Relaxed structures from a DFT study of Si3Ge (P-4m2) with Bi on 12.5% of the Ge sites (1.5×10²¹ cm⁻³); ordered alloy, periodic array of neutral dopants, at the undoped r2SCAN lattice

They can include metastable forms, forms that only their symmetry keeps from distorting, and reference structures, such as a clean host or a free molecule. Many lattices were held, and may come from another functional.

A doped cell (BiGe7Si24), relaxed in r2SCAN on the undoped crystal's lattice:
{"group": "I-42m", "cell": {"a": 10.99, "c": 10.985}, "sites": [["Bi", "2a", 0, 0, 0], ["Ge", "2b", 0, 0, 0.5], ["Ge", "4c", 0, 0.5, 0], ["Ge", "8i", 0.2472, 0.2472, 0.4985], ["Si", "8i", 0.1239, 0.1239, 0.6276], ["Si", "8i", 0.1372, 0.1372, 0.1404], ["Si", "16j", 0.001, 0.2528, 0.7469], ["Si", "16j", 0.1235, 0.3752, 0.8731]]}
